Relaxed crystal structures

Co2Ni13 (P-1), relaxed in r2SCAN:
{"group": "P-1", "cell": {"a": 4.259, "b": 6.026, "c": 6.505, "alpha": 107.63, "beta": 96.39, "gamma": 90.19}, "sites": [["Co", "2i", 0.0659, 0.1322, 0.4033], ["Ni", "1a", 0, 0, 0], ["Ni", "2i", 0.1319, 0.2675, 0.8012], ["Ni", "2i", 0.2007, 0.3989, 0.2011], ["Ni", "2i", 0.2653, 0.5342, 0.6003], ["Ni", "2i", 0.3343, 0.6672, 0.9991], ["Ni", "2i", 0.401, 0.7999, 0.3999], ["Ni", "2i", 0.4663, 0.9344, 0.7998]]}

SrNi2Si2N (I4/mmm), relaxed in r2SCAN:
{"group": "I4/mmm", "cell": {"a": 3.83, "c": 11.819}, "sites": [["Sr", "2a", 0, 0, 0], ["Ni", "4d", 0, 0.5, 0.25], ["Si", "4e", 0, 0, 0.3538], ["N", "2b", 0, 0, 0.5]]}

La2Ni4GeSb3 (P-4m2), relaxed in r2SCAN:
{"group": "P-4m2", "cell": {"a": 4.403, "c": 10.008}, "sites": [["La", "2g", 0, 0.5, 0.2495], ["Ni", "1a", 0, 0, 0], ["Ni", "1b", 0.5, 0.5, 0], ["Ni", "2g", 0, 0.5, 0.616], ["Ge", "1c", 0.5, 0.5, 0.5], ["Sb", "1d", 0, 0, 0.5], ["Sb", "2g", 0, 0.5, 0.8707]]}

La2Ni4GeSb3 (P4mm), relaxed in r2SCAN:
{"group": "P4mm", "cell": {"a": 4.426, "c": 9.952}, "sites": [["La", "1a", 0, 0, 0.26], ["La", "1b", 0.5, 0.5, 0.7926], ["Ni", "2c", 0.5, 0, 0.0147], ["Ni", "1a", 0, 0, 0.6573], ["Ni", "1b", 0.5, 0.5, 0.4005], ["Ge", "1a", 0, 0, 0.8996], ["Sb", "1b", 0.5, 0.5, 0.1453], ["Sb", "2c", 0.5, 0, 0.5274]]}

Ni2AuAl (P4/mmm), relaxed in r2SCAN:
{"group": "P4/mmm", "cell": {"a": 3.761, "c": 3.602}, "sites": [["Ni", "2e", 0, 0.5, 0.5], ["Au", "1a", 0, 0, 0], ["Al", "1c", 0.5, 0.5, 0]]}

Ni2AuAl (P4/mmm), relaxed in r2SCAN:
{"group": "P4/mmm", "cell": {"a": 2.873, "c": 6.202}, "sites": [["Al", "1a", 0, 0, 0], ["Au", "1b", 0, 0, 0.5], ["Ni", "2h", 0.5, 0.5, 0.2187]]}
